Relaxed point defects in Cd2OTe (I-42d)

Each is one defect in a periodic cell, named by the atoms that it adds and removes. Nearby atoms may have rearranged, and its site needn't be the most stable one. Unless it was free, the lattice is the bulk crystal's, which may come from another functional.

In in place of one Cd atom (Cd23InO12Te12, charge -1), loosely relaxed in r2SCAN:
48
Lattice="2.898 -8.6941 -5.6642 2.898 8.6941 -5.6642 8.6941 -2.898 5.6642" pbc="T T T"
O 5.813 -2.861 -8.506
Cd 4.329 -3.742 -7.131
Cd 7.23 -1.971 -7.059
Cd 4.418 1.981 -7.05
Te 5.796 -5.788 -5.727
O 8.706 -2.883 -5.681
O 2.944 2.891 -5.663
O 2.967 -8.575 -5.608
Te 5.811 -0.006 -5.602
O 8.672 2.908 -5.639
In 3.894 -7.223 -4.254
Cd 7.802 -4.335 -4.276
Cd 13.593 -4.299 -4.244
Cd 3.807 -1.528 -4.227
Cd 9.611 -1.457 -4.238
Cd 7.809 1.469 -4.189
Cd 3.81 4.343 -4.226
O 2.944 -5.864 -2.933
O 8.703 -5.792 -2.873
Te 5.855 -8.658 -2.797
Te 5.802 -2.97 -2.805
Te 11.617 -2.878 -2.801
O 2.911 -0.035 -2.847
O 8.702 -0.018 -2.812
Te 5.804 2.91 -2.795
Te 11.613 2.877 -2.789
Cd 4.38 0.838 -1.45
Cd 7.269 -6.587 -1.387
Cd 4.273 -4.895 -1.355
Cd 10.131 -4.878 -1.435
Cd 7.273 -0.978 -1.412
Cd 1.441 -0.894 -1.429
Cd 10.146 0.868 -1.387
Cd 7.291 4.913 -1.401
Te 8.666 -8.672 -0.014
O 11.584 -5.815 -0.023
Te 2.876 -2.854 0.021
O 5.826 -0.017 -0.021
Te 8.728 2.919 0.003
Te 8.713 -2.92 0.054
Cd 10.644 -7.243 1.383
Cd 10.744 -1.459 1.41
Cd 4.924 -1.445 1.415
Cd 6.722 1.441 1.394
Cd 6.707 -4.376 1.464
O 5.828 -2.876 2.842
Te 8.74 0.014 2.805
Cd 7.273 -1.932 4.231

In in place of one Cd atom (Cd23InO12Te12, charge +1), relaxed in HSE06:
48
Lattice="2.898 -8.6941 -5.6642 2.898 8.6941 -5.6642 8.6941 -2.898 5.6642" pbc="T T T"
O 5.788 -2.9 -8.487
Te 8.719 0.002 -8.449
Cd 4.289 -3.807 -7.129
Cd 4.35 1.958 -7.099
Cd 7.193 -1.977 -7.045
Te 5.797 -5.803 -5.727
O 8.673 -2.891 -5.67
Te 11.54 0.021 -5.67
O 2.917 2.896 -5.684
O 8.682 2.917 -5.653
Te 5.774 5.809 -5.65
O 2.965 -8.585 -5.558
Te 5.782 0.022 -5.645
Cd 3.809 -1.464 -4.256
In 3.929 -7.241 -4.239
Cd 13.555 -4.351 -4.23
Cd 7.773 -4.339 -4.247
Cd 9.591 -1.449 -4.237
Cd 7.772 1.461 -4.236
Cd 3.811 4.331 -4.234
O 2.96 -5.88 -2.945
O 8.693 -5.788 -2.852
Te 5.786 -2.915 -2.845
Te 11.589 -2.89 -2.846
O 2.897 -0.005 -2.839
O 8.684 0.008 -2.826
Te 5.791 2.899 -2.811
Te 11.615 2.893 -2.803
O 8.699 5.813 -2.805
Cd 7.257 -6.635 -1.4
Cd 4.329 -4.853 -1.398
Cd 10.13 -4.85 -1.423
Cd 1.448 -0.903 -1.425
Cd 7.248 -0.937 -1.424
Cd 4.378 0.87 -1.446
Cd 10.133 0.914 -1.404
Cd 7.238 4.881 -1.409
O 11.581 -5.797 -0.02
Te 8.674 -2.903 0.007
O 5.803 -0.009 0.002
Te 8.703 2.914 -0.001
Cd 10.64 -7.238 1.375
Cd 4.904 -1.476 1.392
Cd 10.695 -1.469 1.378
Cd 6.731 1.446 1.416
Cd 6.723 -4.351 1.452
Te 8.711 -0.029 2.802
Cd 7.24 -1.928 4.269

In in place of one Cd atom (Cd23InO12Te12, atomic moments summing to 0.5 μB), loosely relaxed in HSE06:
48
Lattice="2.898 -8.6941 -5.6642 2.898 8.6941 -5.6642 8.6941 -2.898 5.6642" pbc="T T T"
O 5.79 -2.896 -8.494
Te 8.714 0.008 -8.45
Cd 4.305 -3.8 -7.12
Cd 7.204 -1.988 -7.056
Cd 4.359 1.98 -7.098
Te 5.799 -5.798 -5.719
O 8.683 -2.892 -5.675
Te 5.789 0.017 -5.652
Te 11.55 0.019 -5.668
O 2.912 2.895 -5.682
O 8.682 2.914 -5.655
O 2.958 -8.595 -5.577
Te 5.771 5.819 -5.645
Cd 3.81 -1.465 -4.264
In 3.886 -7.246 -4.244
Cd 7.783 -4.332 -4.247
Cd 13.564 -4.338 -4.234
Cd 9.594 -1.448 -4.245
Cd 7.775 1.465 -4.234
Cd 3.804 4.335 -4.242
O 2.959 -5.877 -2.933
O 8.69 -5.791 -2.852
Te 5.788 -2.917 -2.834
Te 11.59 -2.89 -2.835
O 2.896 -0.007 -2.849
O 8.686 0.006 -2.83
Te 5.786 2.901 -2.809
Te 11.614 2.889 -2.803
Cd 4.369 0.868 -1.451
Cd 7.261 -6.642 -1.392
Cd 4.316 -4.869 -1.393
Cd 10.132 -4.862 -1.427
Cd 1.445 -0.894 -1.426
Cd 7.254 -0.934 -1.422
Cd 10.133 0.909 -1.408
Cd 7.249 4.885 -1.41
O 11.583 -5.802 -0.02
Te 8.677 -2.908 0.013
O 5.801 -0.007 -0.009
Te 8.7 2.908 0.007
Cd 10.655 -7.241 1.39
Cd 4.902 -1.46 1.399
Cd 10.691 -1.46 1.386
Cd 6.72 1.442 1.413
Cd 6.713 -4.355 1.452
Te 8.709 -0.022 2.816
O 5.798 -2.879 2.85
Cd 7.24 -1.95 4.268

F in place of one O atom (Cd24FO11Te12, charge -1), loosely relaxed in r2SCAN:
48
Lattice="2.898 -8.6941 -5.6642 2.898 8.6941 -5.6642 8.6941 -2.898 5.6642" pbc="T T T"
Cd 5.054 -1.188 -9.742
O 5.794 -2.916 -8.391
O 5.875 2.864 -8.371
Cd 7.285 -1.985 -7.089
Cd 4.259 2.069 -7.116
Cd 4.438 -3.907 -6.993
Te 5.834 0.083 -5.762
O 2.955 -2.924 -5.645
O 8.658 -2.913 -5.601
O 8.75 2.846 -5.622
Te 5.741 5.772 -5.643
Te 5.638 -5.932 -5.477
Te 11.71 -0.106 -5.523
Cd 3.956 -1.418 -4.362
Cd 2.249 -4.49 -4.266
Cd 7.732 -4.397 -4.238
Cd 9.537 -1.448 -4.188
Cd 7.713 1.489 -4.195
Cd 3.716 4.376 -4.202
Cd 3.669 -7.63 -3.981
O 2.989 0.021 -2.963
Te 11.629 2.654 -2.996
O 8.703 -5.814 -2.813
Te 5.797 -2.908 -2.807
O 8.66 0.056 -2.795
Te 5.763 2.97 -2.77
Te 6.039 -8.778 -2.697
Te 11.45 -2.872 -2.711
Cd 1.622 -1.214 -1.782
Cd 10.144 -4.946 -1.359
Cd 7.241 -0.919 -1.422
Cd 4.262 0.995 -1.418
Cd 7.253 4.993 -1.39
Cd 7.392 -6.779 -1.278
Cd 4.394 -4.912 -1.316
Cd 10.052 1.009 -1.336
O 5.802 0.081 -0.075
Te 8.615 -2.92 0.041
O 11.546 0.049 0.016
Te 8.788 3.117 0.071
Cd 4.88 -1.417 1.265
Cd 6.729 1.564 1.304
Cd 10.646 -1.465 1.359
Cd 6.729 -4.419 1.498
O 5.699 -2.917 2.697
Te 8.738 0.132 2.701
Cd 7.082 -1.75 3.922
F 8.707 -2.943 4.734

F in place of one O atom (Cd64FO31Te32, charge +1), relaxed in r2SCAN:
128
Lattice="0 -11.5921 -11.3284 -11.5921 0 -11.3284 11.5921 0 -11.3284" pbc="T T T"
O 0.003 -8.653 -31.097
Cd -1.434 -9.576 -29.682
Te -0.001 -11.588 -28.3
O -2.902 -8.682 -28.293
O 2.906 -8.685 -28.297
Cd -3.802 -10.142 -26.88
Cd 1.99 -10.14 -26.89
Cd -1.99 -7.235 -26.878
Te -0.003 -8.689 -25.485
Te 5.801 -8.7 -25.466
O -2.903 -5.784 -25.469
O 2.895 -5.78 -25.474
Cd -7.211 -10.704 -24.097
Cd -1.442 -10.675 -24.064
Cd 4.329 -10.673 -24.056
Cd -4.36 -6.712 -24.071
Cd 1.444 -6.709 -24.067
Cd -1.451 -4.897 -24.05
O 5.791 -11.589 -22.65
Te -8.689 -8.729 -22.688
Te -2.909 -8.697 -22.662
O 5.794 -5.795 -22.654
Te 2.894 -8.686 -22.644
Te 8.723 -8.69 -22.617
O -5.795 -5.798 -22.643
O -0.006 -5.801 -22.645
Te 2.86 -2.894 -22.616
F 0 0.001 -22.648
Cd 0.919 -10.151 -21.235
Cd -4.881 -10.145 -21.232
Cd 6.698 -10.14 -21.249
Cd -6.716 -7.261 -21.249
Cd -0.922 -7.269 -21.244
Cd 4.879 -7.24 -21.235
Cd 0.892 -4.379 -21.201
Cd -4.869 -4.337 -21.249
Cd -10.54 -10.055 -21.073
Cd -1.044 -1.538 -21.08
Te 8.685 -11.539 -19.78
O -5.809 -8.697 -19.822
O -0.002 -8.702 -19.825
O 5.807 -8.69 -19.832
Te -2.892 -5.789 -19.838
Te 2.903 -5.79 -19.813
Te 8.685 -5.807 -19.812
O -5.783 -2.9 -19.825
O -0.005 -2.939 -19.765
O 5.781 -2.905 -19.833
Te 2.905 -0.055 -19.778
Cd -7.259 -9.592 -18.403
Cd -1.457 -9.603 -18.411
Cd 4.351 -9.602 -18.426
Cd -4.351 -7.764 -18.422
Cd 1.453 -7.79 -18.423
Cd 7.239 -7.786 -18.39
Cd -7.245 -3.83 -18.428
Cd 4.345 -3.806 -18.393
Cd -4.336 -2 -18.403
Cd -10.138 -7.721 -18.339
Cd -1.458 -3.87 -18.338
Cd 1.428 -2.013 -18.346
Te 5.832 -11.574 -17.015
O -2.907 -8.685 -17.001
O 2.909 -8.691 -17.007
Te -5.796 -5.796 -16.988
Te 0.021 -5.834 -16.96
Te 5.796 -5.794 -16.988
Te 11.572 -5.76 -16.962
O -8.686 -2.909 -17.002
O -2.908 -2.905 -16.968
O 2.901 -2.91 -16.963
O 8.681 -2.902 -17.007
Te 5.765 -0.018 -17.014
Cd 2.012 -10.166 -15.625
Cd -3.87 -10.138 -15.632
Cd -1.997 -7.256 -15.567
Cd 3.808 -7.243 -15.58
Cd 7.787 -4.354 -15.582
Cd -9.597 -4.337 -15.568
Cd -7.722 -1.454 -15.634
Cd -1.988 -1.451 -15.562
Cd -7.767 -7.236 -15.547
Cd -3.829 -4.353 -15.548
Cd 1.994 -4.36 -15.549
Cd 3.806 -1.453 -15.549
O -2.943 -11.589 -14.203
Te 0.05 -8.693 -14.194
Te 5.788 -8.69 -14.163
Te -0.002 -2.905 -14.158
Te 5.804 -2.909 -14.161
Te 11.532 -2.905 -14.194
O -2.898 -5.81 -14.148
O 2.903 -5.813 -14.138
Te -5.809 -2.892 -14.134
O -2.893 -0.002 -14.146
O 2.893 0.001 -14.148
Cd -1.539 -10.549 -12.889
Cd -10.067 -1.037 -12.896
Cd 7.207 -0.895 -12.769
Cd -4.344 -6.717 -12.727
Cd 1.449 -6.703 -12.723
Cd -7.259 -4.868 -12.719
Cd -1.448 -4.884 -12.739
Cd 4.356 -4.884 -12.736
Cd -4.332 -0.92 -12.73
Cd 1.438 -0.916 -12.741
Te 8.694 -2.866 -11.365
O 0.004 -5.796 -11.32
Te -2.895 -2.909 -11.319
Te 2.906 -2.896 -11.335
O -5.793 -0.007 -11.322
O 0 -0.001 -11.322
Cd -0.897 -7.218 -9.88
Cd -4.878 -4.355 -9.904
Cd 0.922 -4.33 -9.917
Cd -6.701 -1.456 -9.922
Cd 4.88 -1.455 -9.907
Cd -0.917 -1.447 -9.911
Te 2.891 -5.81 -8.515
O 0 -2.896 -8.499
Te -2.903 -0.002 -8.491
Te 2.901 -0.004 -8.491
Cd -1.459 -3.803 -7.097
Cd -4.357 -1.992 -7.095
Cd 1.451 -1.993 -7.082
Te 0 0.001 -5.678
Cd -2.016 -1.427 -4.295
O 2.938 -0.005 -2.878

F in place of one O atom (Cd24FO11Te12, charge +1), loosely relaxed in HSE06:
48
Lattice="2.898 -8.6941 -5.6642 2.898 8.6941 -5.6642 8.6941 -2.898 5.6642" pbc="T T T"
O 5.787 -2.937 -8.44
Te 8.726 -0.065 -8.436
Cd 4.365 2.018 -7.054
Cd 4.331 -3.857 -7.029
Cd 7.218 -1.999 -7.029
Te 5.798 -5.837 -5.687
Te 5.815 0.027 -5.678
O 2.898 2.909 -5.659
O 8.688 -2.915 -5.648
Te 11.581 0.013 -5.621
Te 5.72 5.828 -5.626
Cd 3.88 -1.453 -4.294
Cd 7.802 1.443 -4.264
Cd 7.764 -4.367 -4.239
Cd 9.599 -1.474 -4.234
Cd 3.797 4.31 -4.194
Cd 3.966 -7.16 -4.059
Cd 13.432 -4.447 -4.095
O 2.937 0 -2.881
Te 11.553 2.887 -2.859
O 8.702 -5.809 -2.834
O 2.897 -5.739 -2.794
Te 5.801 -2.907 -2.826
Te 11.602 -2.865 -2.782
O 8.707 0.005 -2.838
Te 5.822 2.886 -2.841
Cd 1.526 -1.039 -1.59
Cd 4.375 0.915 -1.453
Cd 7.247 -6.708 -1.42
Cd 10.128 -4.876 -1.409
Cd 4.332 -4.805 -1.357
Cd 7.25 -0.917 -1.444
Cd 10.136 0.908 -1.401
Cd 7.213 4.894 -1.44
F 11.587 -11.584 -0.004
O 5.795 -5.79 -0.015
O 11.585 -5.792 -0.002
Te 8.684 -2.897 -0.028
O 5.816 0.014 -0.024
Te 8.691 2.92 -0.027
Cd 4.867 -1.432 1.34
Cd 10.683 -7.22 1.426
Cd 6.696 -4.329 1.393
Cd 10.691 -1.49 1.358
Cd 6.732 1.454 1.407
O 5.749 -2.883 2.788
Te 8.75 -0.003 2.788
Cd 7.128 -1.817 4.103

F in place of one O atom (Cd24FO11Te12, atomic moments summing to 0.5 μB), loosely relaxed in HSE06:
48
Lattice="2.898 -8.6941 -5.6642 2.898 8.6941 -5.6642 8.6941 -2.898 5.6642" pbc="T T T"
O 5.786 -2.935 -8.443
Te 8.735 -0.058 -8.445
Cd 4.369 2.019 -7.051
Cd 4.34 -3.858 -7.028
Cd 7.22 -2.006 -7.035
Te 5.802 -5.844 -5.664
Te 5.812 0.023 -5.675
O 8.688 -2.918 -5.649
Te 11.595 0.01 -5.614
Te 5.718 5.828 -5.619
Cd 3.87 -1.459 -4.299
Cd 7.805 1.454 -4.259
Cd 7.767 -4.366 -4.238
Cd 9.597 -1.474 -4.241
Cd 3.787 4.312 -4.201
Cd 3.95 -7.169 -4.064
Cd 13.45 -4.43 -4.1
O 2.934 0 -2.892
Te 11.552 2.893 -2.857
O 8.7 -5.814 -2.839
O 2.894 -5.739 -2.795
Te 5.8 -2.908 -2.825
Te 11.604 -2.865 -2.776
O 8.704 0.004 -2.844
Te 5.825 2.901 -2.838
Cd 1.523 -1.02 -1.582
Cd 4.368 0.91 -1.461
Cd 7.259 -6.712 -1.411
Cd 10.127 -4.885 -1.416
Cd 4.327 -4.814 -1.356
Cd 7.256 -0.913 -1.442
Cd 10.13 0.905 -1.405
Cd 7.226 4.902 -1.433
F 11.59 -11.586 -0.003
O 5.797 -5.792 -0.02
O 11.584 -5.798 -0.008
Te 8.68 -2.898 -0.01
O 5.811 0.012 -0.032
O 11.59 0.011 -0.001
Te 8.689 2.927 -0.02
Cd 4.869 -1.426 1.343
Cd 10.684 -7.215 1.431
Cd 6.689 -4.331 1.389
Cd 10.689 -1.482 1.359
Cd 6.725 1.45 1.398
O 5.748 -2.884 2.782
Te 8.744 -0.003 2.794
Cd 7.134 -1.841 4.108

F in place of one O atom (Cd24FO11Te12, charge -1), relaxed in HSE06:
48
Lattice="2.898 -8.6941 -5.6642 2.898 8.6941 -5.6642 8.6941 -2.898 5.6642" pbc="T T T"
Cd 5.055 -1.189 -9.721
O 5.804 -2.935 -8.378
O 5.861 2.89 -8.365
Cd 7.292 -1.971 -7.09
Cd 4.265 2.056 -7.108
Cd 4.423 -3.919 -7.003
Te 5.843 0.076 -5.758
O 2.947 -2.928 -5.65
O 8.662 -2.91 -5.602
O 8.741 2.845 -5.621
Te 5.753 5.777 -5.648
Te 5.654 -5.948 -5.462
Te 11.706 -0.111 -5.527
Cd 3.966 -1.427 -4.365
Cd 2.221 -4.492 -4.275
Cd 7.723 -4.395 -4.237
Cd 9.548 -1.45 -4.182
Cd 7.707 1.482 -4.195
Cd 3.736 4.384 -4.207
Cd 3.667 -7.61 -3.974
O 2.993 0.013 -2.964
Te 11.616 2.664 -3.012
O 8.699 -5.811 -2.809
Te 5.79 -2.907 -2.807
O 8.66 0.058 -2.789
Te 5.766 2.974 -2.779
Te 6.032 -8.769 -2.706
Te 11.446 -2.866 -2.708
Cd 1.621 -1.228 -1.798
Cd 10.138 -4.927 -1.361
Cd 7.234 -0.922 -1.423
Cd 4.267 1.006 -1.418
Cd 7.258 4.965 -1.383
Cd 7.38 -6.793 -1.282
Cd 4.396 -4.901 -1.32
Cd 10.06 1.024 -1.335
O 5.8 0.076 -0.07
Te 8.622 -2.918 0.041
O 11.551 0.053 0.021
Te 8.792 3.111 0.089
Cd 4.872 -1.421 1.273
Cd 6.738 1.559 1.314
Cd 10.651 -1.47 1.355
Cd 6.731 -4.407 1.483
O 5.705 -2.917 2.707
Te 8.738 0.127 2.697
Cd 7.084 -1.737 3.917
F 8.703 -2.951 4.705

Sn in place of one Cd atom (Cd23O12SnTe12, charge +2), loosely relaxed in r2SCAN:
48
Lattice="2.898 -8.6941 -5.6642 2.898 8.6941 -5.6642 8.6941 -2.898 5.6642" pbc="T T T"
O 5.784 -2.901 -8.482
Te 8.755 0.028 -8.386
Cd 4.255 -3.799 -7.167
Cd 4.351 1.957 -7.099
Cd 7.154 -1.985 -7.023
Te 5.823 -5.828 -5.798
O 8.659 -2.876 -5.682
Te 11.479 0.043 -5.715
O 2.926 2.888 -5.686
Te 5.782 0.045 -5.623
O 8.651 2.943 -5.631
Te 5.754 5.835 -5.608
O 3.016 -8.512 -5.48
Cd 3.786 -1.479 -4.283
Sn 4.019 -7.24 -4.239
Cd 13.546 -4.351 -4.21
Cd 7.799 -4.318 -4.246
Cd 9.548 -1.432 -4.24
Cd 7.774 1.486 -4.202
Cd 3.784 4.314 -4.222
O 3.001 -5.944 -3.041
O 8.704 -5.777 -2.871
Te 5.763 -2.943 -2.867
Te 11.583 -2.858 -2.872
O 2.889 -0.03 -2.851
O 8.669 0.011 -2.815
Te 5.76 2.902 -2.766
Te 11.618 2.862 -2.793
O 8.706 5.816 -2.775
Cd 4.42 0.761 -1.49
Cd 7.272 -6.492 -1.369
Cd 4.294 -4.834 -1.369
Cd 10.149 -4.841 -1.449
Cd 7.261 -0.967 -1.419
Cd 1.435 -0.903 -1.441
Cd 10.119 0.881 -1.386
Cd 7.243 4.891 -1.387
O 11.574 -5.813 -0.041
Te 8.674 -2.933 0.01
O 5.82 -0.028 0.006
Te 8.713 2.914 0.001
Cd 10.61 -7.244 1.33
Cd 4.954 -1.503 1.385
Cd 10.719 -1.489 1.361
Cd 6.726 1.446 1.408
Cd 6.717 -4.353 1.487
Te 8.715 -0.052 2.779
Cd 7.238 -1.907 4.284

Sn in place of one Cd atom (Cd23O12SnTe12, charge +1, atomic moments summing to 0.7 μB), loosely relaxed in r2SCAN:
48
Lattice="2.898 -8.6941 -5.6642 2.898 8.6941 -5.6642 8.6941 -2.898 5.6642" pbc="T T T"
O 5.787 -2.888 -8.488
Cd 4.313 -3.822 -7.121
Cd 7.211 -1.964 -7.076
Cd 4.353 1.99 -7.085
Te 5.802 -5.852 -5.698
O 8.68 -2.874 -5.689
Te 5.792 0.034 -5.654
O 2.91 2.892 -5.672
O 2.972 -8.642 -5.632
O 8.67 2.932 -5.627
Te 5.757 5.851 -5.592
Cd 7.802 -4.325 -4.265
Cd 3.821 -1.48 -4.286
Cd 9.585 -1.434 -4.255
Sn 3.807 -7.245 -4.228
Cd 13.55 -4.344 -4.234
Cd 7.776 1.467 -4.218
Cd 3.782 4.325 -4.223
O 2.959 -5.807 -2.874
O 8.698 -5.779 -2.861
O 2.911 -0.029 -2.866
Te 5.845 -8.632 -2.809
Te 5.785 -2.947 -2.846
Te 11.583 -2.867 -2.842
O 8.682 0.002 -2.825
Te 11.611 2.849 -2.805
Te 5.774 2.889 -2.797
O 8.704 5.81 -2.798
Cd 1.458 -0.932 -1.472
Cd 4.386 0.806 -1.457
Cd 7.255 -6.555 -1.385
Cd 10.15 -4.867 -1.441
Cd 7.26 -0.96 -1.427
Cd 10.115 0.887 -1.386
Cd 7.243 4.89 -1.409
Cd 4.306 -4.81 -1.328
Te 8.632 -8.659 -0.046
O 11.589 -5.814 -0.033
Te 8.675 -2.929 0.009
O 5.823 -0.02 -0.006
Te 8.695 2.917 -0.004
Cd 10.641 -7.24 1.369
Cd 4.938 -1.461 1.411
Cd 10.705 -1.484 1.376
Cd 6.713 1.446 1.412
Cd 6.721 -4.357 1.48
Te 8.715 -0.031 2.795
Cd 7.249 -1.939 4.26

Sn in place of one Cd atom (Cd23O12SnTe12, charge +2), relaxed in HSE06:
48
Lattice="2.898 -8.6941 -5.6642 2.898 8.6941 -5.6642 8.6941 -2.898 5.6642" pbc="T T T"
O 5.78 -2.906 -8.471
Te 8.741 0.045 -8.395
Cd 4.254 -3.823 -7.162
Cd 4.338 1.931 -7.092
Cd 7.155 -1.975 -7.023
Te 5.823 -5.843 -5.789
O 8.653 -2.877 -5.677
Te 11.474 0.041 -5.714
O 2.919 2.889 -5.685
Te 5.785 0.04 -5.625
O 8.665 2.939 -5.625
Te 5.754 5.821 -5.614
O 3.024 -8.5 -5.466
Cd 3.799 -1.484 -4.289
Sn 4.022 -7.233 -4.238
Cd 13.54 -4.352 -4.194
Cd 7.78 -4.324 -4.25
Cd 9.557 -1.426 -4.245
Cd 7.758 1.487 -4.198
Cd 3.793 4.315 -4.222
O 3.004 -5.953 -3.05
O 8.697 -5.777 -2.876
Te 5.769 -2.934 -2.86
Te 11.576 -2.858 -2.877
O 2.901 -0.031 -2.854
O 8.667 0.01 -2.815
Te 5.758 2.91 -2.763
Te 11.626 2.866 -2.787
O 8.7 5.821 -2.78
Cd 10.147 -4.829 -1.457
Cd 4.421 0.779 -1.489
Cd 7.273 -6.513 -1.372
Cd 4.318 -4.822 -1.363
Cd 7.261 -0.981 -1.419
Cd 1.455 -0.916 -1.443
Cd 10.121 0.896 -1.392
Cd 7.24 4.887 -1.387
O 11.574 -5.811 -0.05
Te 8.678 -2.935 0.016
O 5.813 -0.034 0.004
Te 8.721 2.921 0.001
Cd 10.599 -7.244 1.314
Cd 4.931 -1.496 1.389
Cd 10.709 -1.49 1.363
Cd 6.733 1.445 1.403
Cd 6.732 -4.352 1.495
Te 8.716 -0.05 2.774
Cd 7.233 -1.884 4.274

Sn in place of one Cd atom (Cd23O12SnTe12, charge +1, atomic moments summing to 0.7 μB), relaxed in HSE06:
48
Lattice="2.898 -8.6941 -5.6642 2.898 8.6941 -5.6642 8.6941 -2.898 5.6642" pbc="T T T"
O 5.788 -2.892 -8.48
Cd 4.318 -3.838 -7.114
Cd 7.214 -1.95 -7.076
Cd 4.346 1.98 -7.077
Te 5.807 -5.848 -5.701
O 8.677 -2.875 -5.687
Te 5.793 0.031 -5.655
O 2.904 2.896 -5.667
O 2.967 -8.644 -5.632
O 8.677 2.93 -5.626
Te 5.76 5.844 -5.595
Cd 7.791 -4.327 -4.265
Cd 3.835 -1.48 -4.284
Cd 9.594 -1.429 -4.255
Sn 3.793 -7.245 -4.229
Cd 13.545 -4.351 -4.229
Cd 7.764 1.469 -4.218
Cd 3.796 4.328 -4.223
O 2.952 -5.808 -2.872
O 8.699 -5.778 -2.862
O 2.913 -0.031 -2.862
Te 5.847 -8.639 -2.796
Te 5.792 -2.932 -2.847
Te 11.589 -2.866 -2.847
O 8.68 0.005 -2.823
Te 11.608 2.848 -2.81
Te 5.769 2.895 -2.794
O 8.7 5.811 -2.805
Cd 1.461 -0.946 -1.47
Cd 4.38 0.825 -1.452
Cd 7.253 -6.572 -1.391
Cd 10.153 -4.855 -1.442
Cd 7.258 -0.968 -1.425
Cd 10.118 0.902 -1.39
Cd 7.24 4.884 -1.413
Cd 4.316 -4.805 -1.333
Te 8.635 -8.666 -0.051
O 11.592 -5.812 -0.034
Te 8.684 -2.928 0.013
O 5.818 -0.02 -0.005
Te 8.695 2.917 0
Cd 10.632 -7.244 1.357
Cd 4.922 -1.461 1.408
Cd 10.696 -1.485 1.381
Cd 6.724 1.444 1.412
Cd 6.735 -4.357 1.48
Te 8.716 -0.027 2.791
Cd 7.249 -1.931 4.25

Sn in place of one Cd atom (Cd23O12SnTe12), relaxed in HSE06:
48
Lattice="2.898 -8.6941 -5.6642 2.898 8.6941 -5.6642 8.6941 -2.898 5.6642" pbc="T T T"
O 5.795 -2.886 -8.496
Cd 4.392 -3.843 -7.061
Cd 7.266 -1.923 -7.13
Cd 4.329 2.006 -7.068
O 2.915 -2.92 -5.678
O 8.699 -2.873 -5.709
Te 5.79 0.008 -5.689
Te 5.805 -5.846 -5.61
O 8.695 2.902 -5.64
Te 5.771 5.837 -5.588
Sn 3.521 -7.238 -4.286
Cd 13.547 -4.38 -4.286
Cd 7.828 -4.336 -4.28
Cd 3.867 -1.481 -4.274
Cd 9.623 -1.441 -4.265
Cd 7.765 1.442 -4.249
Cd 3.802 4.331 -4.228
Te 5.779 -8.591 -2.898
O 2.926 -0.033 -2.869
Te 11.568 2.804 -2.872
O 8.709 -5.784 -2.838
Te 5.83 -2.934 -2.84
Te 11.592 -2.896 -2.836
O 8.683 -0.01 -2.84
Te 5.775 2.872 -2.826
O 2.892 -5.677 -2.72
Cd 1.473 -1.037 -1.537
Cd 7.236 -6.661 -1.424
Cd 10.162 -4.876 -1.419
Cd 7.238 -0.941 -1.432
Cd 4.331 0.882 -1.409
Cd 10.109 0.899 -1.397
Cd 7.23 4.867 -1.449
Cd 4.339 -4.799 -1.319
Te 8.659 -8.711 -0.082
Te 8.689 -2.907 -0.002
O 5.81 -0.008 -0.007
O 11.572 0 0.012
Te 8.654 2.893 -0.018
Cd 10.65 -7.273 1.37
Cd 6.732 -4.354 1.432
Cd 10.677 -1.474 1.411
Cd 4.882 -1.422 1.429
Cd 6.719 1.429 1.435
O 5.782 -2.903 2.813
Te 8.728 -0.01 2.839
Cd 7.255 -2.011 4.207
O 8.711 -3.044 5.52

Lu in place of one Cd atom (Cd23LuO12Te12, charge +1), loosely relaxed in r2SCAN:
48
Lattice="2.898 -8.6941 -5.6642 2.898 8.6941 -5.6642 8.6941 -2.898 5.6642" pbc="T T T"
O 5.793 -2.908 -8.487
Cd 4.339 -3.805 -7.073
Cd 7.234 -1.987 -7.074
Cd 4.336 1.997 -7.048
O 2.908 -2.872 -5.668
O 8.698 -2.885 -5.672
Te 5.795 0.017 -5.659
O 2.897 2.905 -5.661
Te 5.759 5.795 -5.651
O 2.914 -8.63 -5.596
Te 5.782 -5.794 -5.638
Cd 13.529 -4.438 -4.274
Cd 7.804 1.455 -4.256
Lu 3.741 -7.246 -4.232
Cd 7.806 -4.325 -4.239
Cd 3.818 -1.43 -4.241
Cd 9.616 -1.447 -4.248
Cd 3.813 4.32 -4.216
O 2.911 -5.829 -2.904
Te 5.86 -8.721 -2.842
O 8.709 -5.782 -2.837
Te 5.797 -2.913 -2.829
Te 11.639 -2.892 -2.85
O 2.896 0.011 -2.823
O 8.7 0 -2.842
Te 5.828 2.879 -2.847
Te 11.577 2.902 -2.79
Cd 7.268 -6.681 -1.419
Cd 4.335 -4.854 -1.397
Cd 10.151 -4.86 -1.419
Cd 1.448 -0.907 -1.429
Cd 7.246 -0.905 -1.431
Cd 4.357 0.905 -1.414
Cd 10.124 0.893 -1.4
Cd 7.229 4.896 -1.436
Te 8.701 -8.674 0.003
O 5.798 -5.792 -0.021
Te 8.684 -2.887 -0.005
O 5.807 0.002 -0.001
Te 8.657 2.898 -0.025
Cd 10.628 -7.149 1.419
Cd 6.721 -4.355 1.402
Cd 4.918 -1.483 1.367
Cd 10.683 -1.457 1.409
Cd 6.713 1.438 1.434
O 5.798 -2.907 2.821
Te 8.717 -0.015 2.841
Cd 7.222 -1.971 4.214
